Relaxed point defects in Zn2SiO4 (Pbca)

Each is one defect in a periodic cell, named by the atoms that it adds and removes. Nearby atoms may have rearranged, and its site needn't be the most stable one. Unless it was free, the lattice is the bulk crystal's, which may come from another functional.

One interstitial Al atom (AlO64Si16Zn32, charge +3), loosely relaxed in r2SCAN:
113
Lattice="-6.1083 0 -9.6763 -6.1083 0 9.6763 -6.1083 10.9044 0" pbc="T T T"
Al -7.075 0.491 -8.543
Si -11.361 9.598 -8.469
Zn -9.517 7.211 -7.924
O -5.601 0.002 -7.465
O -9.786 5.34 -7.5
O -11.201 8.307 -7.485
O -7.141 2.643 -6.893
Zn -8.946 1.841 -6.496
Zn -5.362 1.881 -6.504
Si -7.005 4.081 -6.047
Zn -10.13 4.838 -5.668
Zn -11.265 9.944 -5.595
O -13.115 9.84 -5.177
O -5.669 3.856 -5.1
O -8.287 4.357 -5.097
O -9.581 9.42 -4.968
O -5.178 1.048 -4.708
O -12.675 6.99 -4.653
O -8.708 1.461 -4.613
O -10.072 6.575 -4.628
Zn -8.242 6.122 -4.092
Zn -7.067 0.638 -4.042
Si -3.872 1.38 -3.709
Si -11.364 6.851 -3.673
Si -10.029 1.356 -3.642
Zn -5.806 3.736 -3.058
Zn -11.841 3.788 -3.038
Zn -9.496 9.211 -2.992
O -4.096 2.768 -2.869
O -11.164 8.215 -2.764
O -10.222 2.687 -2.684
O -5.464 5.614 -2.692
O -9.833 0.119 -2.59
O -3.657 0.203 -2.598
O -11.577 5.654 -2.581
O -6.693 0.137 -2.244
O -8.52 5.608 -2.228
O -7.139 2.713 -2.094
O -14.232 8.189 -2.127
O -8.117 8.262 -1.899
Zn -8.817 3.701 -1.763
Zn -12.556 9.164 -1.776
Si -6.939 1.358 -1.173
Si -14.416 6.848 -1.177
Si -8.249 6.772 -1.143
Zn -5.097 6.109 -0.85
Zn -3.949 0.631 -0.698
Zn -10.148 0.766 -0.744
Zn -11.212 6.201 -0.734
O -13.105 6.546 -0.252
O -8.259 1.084 -0.245
O -2.102 1.095 -0.167
O -5.628 1.455 -0.205
O -6.925 6.579 -0.218
O -15.724 6.99 -0.201
O -11.923 1.349 -0.086
O -9.494 6.979 -0.076
O -2.586 3.967 0.136
O -8.67 3.984 0.199
O -11.25 4.372 0.188
O -5.186 4.363 0.169
O -12.718 9.401 0.187
O -10.113 9.755 0.217
O -16.237 9.851 0.22
O -6.688 9.667 0.354
Zn -8.465 8.836 0.47
Zn -13.121 4.723 0.678
Zn -14.354 10.224 0.742
Zn -7.007 4.757 0.787
Si -3.882 4.109 1.115
Si -9.99 4.035 1.161
Si -11.428 9.519 1.164
Zn -5.727 1.752 1.741
O -10.114 2.656 2.068
O -4.07 2.764 2.052
O -11.243 8.171 2.102
Zn -9.68 7.05 2.187
O -11.603 10.769 2.201
O -9.796 5.196 2.301
O -2.205 0.028 2.42
O -12.854 5.257 2.543
O -8.156 8.297 2.541
O -6.736 5.344 2.623
O -14.723 10.713 2.593
O -7.058 2.768 2.752
O -14.278 8.174 2.764
Zn -8.642 1.697 2.95
Zn -12.65 7.132 2.998
Zn -6.471 7.19 3.066
Si -8.282 9.667 3.507
Si -6.921 4.113 3.697
Si -14.421 9.526 3.684
Zn -11.298 10.233 4.042
Zn -10.066 4.652 4.154
O -9.566 9.536 4.486
O -13.12 9.833 4.613
O -5.619 4.013 4.67
O -8.212 4.367 4.659
O -10.065 6.553 4.929
O -5.187 1.114 5.035
O -8.714 1.494 4.953
O -12.699 6.901 4.971
Zn -7.042 0.771 5.523
Zn -8.213 6.168 5.619
Si -11.362 6.822 5.899
Zn -9.451 9.196 6.526
O -11.159 8.208 6.775
O -6.774 0.19 7.378
O -8.595 5.635 7.433
O -7.145 2.769 7.568
Zn -12.525 9.243 7.626
Zn -8.865 3.758 7.836
Si -6.981 1.411 8.433

One interstitial Al atom (AlO64Si16Zn32, charge +1), loosely relaxed in r2SCAN:
113
Lattice="-6.1083 0 -9.6763 -6.1083 0 9.6763 -6.1083 10.9044 0" pbc="T T T"
Si -11.446 9.58 -8.509
Zn -9.615 7.245 -7.855
O -11.276 8.235 -7.568
O -9.812 5.353 -7.393
O -11.677 10.795 -7.434
O -7.211 2.732 -6.837
Zn -8.913 1.74 -6.625
Si -6.999 4.112 -5.977
Zn -11.322 10.233 -5.596
Zn -10.103 4.818 -5.548
O -5.648 4.035 -5.081
O -13.176 9.844 -5.057
O -8.256 4.42 -5.005
O -9.677 9.432 -5.003
O -8.751 1.482 -4.667
O -5.242 1.128 -4.619
O -12.709 6.976 -4.572
O -10.096 6.551 -4.519
Zn -7.097 0.721 -4.041
Zn -8.225 6.185 -3.983
Si -10.047 1.34 -3.689
Si -3.941 1.383 -3.669
Si -11.41 6.83 -3.599
Zn -11.851 3.712 -3.064
Zn -5.82 3.706 -3.078
Zn -9.539 9.194 -3.034
O -9.804 0.093 -2.653
O -10.235 2.659 -2.726
O -4.117 2.739 -2.741
O -5.517 5.575 -2.654
O -11.192 8.169 -2.672
O -3.709 0.163 -2.607
O -11.696 5.601 -2.546
O -6.707 0.156 -2.22
O -8.518 5.595 -2.158
O -7.203 2.694 -2.135
O -8.154 8.177 -2.115
O -14.224 8.159 -2.043
Zn -6.451 9.127 -1.799
Zn -12.562 9.203 -1.764
Zn -8.829 3.72 -1.679
Si -7 1.377 -1.162
Si -14.456 6.832 -1.116
Si -8.322 6.858 -1.144
Zn -5.145 6.215 -0.871
Zn -10.128 0.617 -0.831
Zn -4.104 0.67 -0.78
Zn -11.225 6.056 -0.72
O -8.311 1.034 -0.26
O -10.319 4.212 -0.349
O -2.232 1.06 -0.243
O -11.816 1.417 -0.24
O -5.713 1.516 -0.169
Zn -12.055 3.386 -0.172
O -6.978 6.686 -0.232
O -9.614 6.973 -0.154
O -13.19 6.458 -0.095
O -15.748 6.987 -0.145
O -5.17 4.469 0.175
O -12.743 9.373 0.207
O -6.622 9.496 0.163
O -16.24 9.818 0.241
O -10.144 9.807 0.208
O -2.644 4.124 0.266
O -8.096 3.687 0.489
Zn -14.377 10.208 0.788
Zn -8.308 10.183 0.79
Al -13.385 4.924 0.863
Zn -6.885 5.045 0.861
Si -9.554 3.953 1.102
Si -3.979 4.152 1.206
Si -11.431 9.523 1.165
Zn -5.847 1.756 1.788
Zn -9.52 7.168 1.814
Zn -11.888 1.769 1.945
O -10.121 2.664 1.966
O -4.151 2.77 2.066
O -9.739 5.229 2.119
O -11.218 8.161 2.082
O -11.671 10.755 2.214
O -12.988 5.323 2.547
O -14.727 10.741 2.619
O -8.632 10.766 2.611
O -6.664 5.345 2.734
O -14.31 8.172 2.779
O -8.164 8.197 2.762
O -7.114 2.69 2.924
Zn -8.806 1.707 3.075
Zn -12.609 7.235 3.07
Zn -6.48 7.246 3.162
Si -6.935 4.088 3.749
Si -14.487 9.531 3.692
Si -8.369 9.555 3.682
Zn -10.074 4.764 3.997
Zn -11.31 10.206 4.042
O -13.167 9.797 4.605
O -5.624 3.991 4.711
O -8.258 4.382 4.657
O -9.669 9.403 4.652
O -5.238 1.071 5.041
O -8.742 1.496 5.04
O -10.074 6.528 5.021
O -12.685 6.931 5.001
Zn -7.084 0.68 5.551
Zn -8.245 6.136 5.66
Si -11.376 6.794 5.963
Zn -9.492 9.131 6.608
O -11.174 8.123 6.928
O -6.799 0.083 7.389
O -8.591 5.606 7.506
O -7.147 2.704 7.655
Zn -8.87 3.726 7.93
Si -7.06 1.244 8.472

One interstitial Al atom (AlO64Si16Zn32, charge +2, atomic moments summing to 0.6 μB), loosely relaxed in r2SCAN:
113
Lattice="-6.1083 0 -9.6763 -6.1083 0 9.6763 -6.1083 10.9044 0" pbc="T T T"
Si -11.443 9.565 -8.527
Zn -9.59 7.337 -7.912
O -9.385 5.289 -7.611
O -11.273 8.195 -7.617
O -11.674 10.74 -7.416
O -7.182 2.753 -6.866
Zn -8.869 1.743 -6.58
Si -6.915 4.112 -5.977
Zn -10.028 4.803 -5.649
Zn -11.323 10.178 -5.577
O -5.596 3.993 -5.053
O -8.206 4.442 -5.055
O -9.655 9.403 -5.023
O -13.174 9.837 -5.026
O -5.226 1.094 -4.655
O -8.73 1.515 -4.625
O -10.09 6.509 -4.581
O -12.68 6.99 -4.624
Zn -7.076 0.715 -4.036
Zn -8.227 6.176 -3.973
Si -3.923 1.358 -3.714
Si -10.027 1.353 -3.649
Si -11.392 6.819 -3.644
Zn -11.805 3.745 -3.082
Zn -5.809 3.693 -3.068
Zn -9.512 9.175 -3.054
O -4.109 2.716 -2.794
O -10.219 2.675 -2.668
O -11.17 8.152 -2.704
O -9.785 0.115 -2.606
O -3.682 0.147 -2.642
O -11.717 5.624 -2.559
O -5.526 5.56 -2.621
O -6.684 0.155 -2.211
O -8.621 5.589 -2.161
O -7.177 2.695 -2.121
O -8.155 8.145 -2.11
O -14.217 8.161 -2.033
Zn -6.466 9.107 -1.8
Zn -12.537 9.197 -1.787
Zn -8.827 3.713 -1.703
Si -6.97 1.377 -1.155
Si -14.496 6.821 -1.149
Si -8.375 6.837 -1.131
Zn -4.086 0.647 -0.813
Zn -10.115 0.675 -0.784
Zn -5.236 6.218 -0.826
Zn -11.326 6.203 -0.73
O -2.223 1.031 -0.258
O -8.274 1.064 -0.228
O -11.837 1.431 -0.178
O -5.674 1.529 -0.17
O -7.054 6.61 -0.199
O -15.79 6.952 -0.173
Zn -12.432 3.372 -0.078
O -13.286 6.402 -0.065
O -9.662 6.992 -0.145
O -10.853 4.394 -0.026
O -2.646 3.97 0.107
O -5.209 4.459 0.228
O -12.723 9.357 0.195
O -6.624 9.482 0.156
O -16.228 9.828 0.237
O -10.135 9.811 0.21
O -8.429 3.84 0.275
Zn -14.352 10.214 0.768
Zn -8.305 10.18 0.809
Zn -6.997 4.905 0.859
Si -3.948 4.05 1.107
Al -13.8 5.113 1.1
Si -9.773 4.051 1.153
Si -11.419 9.522 1.165
Zn -5.813 1.718 1.795
Zn -9.518 7.186 1.821
Zn -11.862 1.703 2
O -10.165 2.709 2.029
O -4.13 2.783 2.105
O -11.204 8.176 2.096
O -9.639 5.27 2.229
O -11.663 10.748 2.223
O -12.817 5.328 2.562
O -14.707 10.738 2.605
O -8.618 10.776 2.635
O -6.528 5.318 2.678
O -7.117 2.742 2.816
O -14.271 8.159 2.767
O -8.155 8.212 2.767
Zn -8.788 1.716 3.038
Zn -6.493 7.225 3.106
Zn -12.543 7.26 3.139
Si -6.866 4.091 3.72
Si -14.463 9.529 3.678
Si -8.36 9.558 3.704
Zn -10.016 4.741 4.074
Zn -11.283 10.22 4.055
O -13.144 9.792 4.595
O -5.538 3.959 4.661
O -8.159 4.403 4.662
O -9.658 9.408 4.679
O -8.714 1.495 5.008
O -12.68 6.929 5.045
O -5.214 1.088 5.073
O -10.069 6.52 5.053
Zn -7.069 0.666 5.543
Zn -8.213 6.2 5.628
Si -11.367 6.782 6.001
Zn -9.506 9.149 6.642
O -11.164 8.108 6.968
O -6.762 0.079 7.382
O -8.591 5.616 7.454
O -7.092 2.727 7.715
Zn -8.851 3.73 7.759
Si -7.036 1.215 8.481
